Relaxed crystal structures

CaCu3Ti4O12 (Im-3), relaxed in PBEsol:
{"group": "Im-3", "cell": {"a": 7.363}, "sites": [["Ca", "2a", 0, 0, 0], ["Cu", "6b", 0, 0.5, 0.5], ["Ti", "8c", 0.25, 0.25, 0.25], ["O", "24g", 0, 0.1763, 0.3032]]}
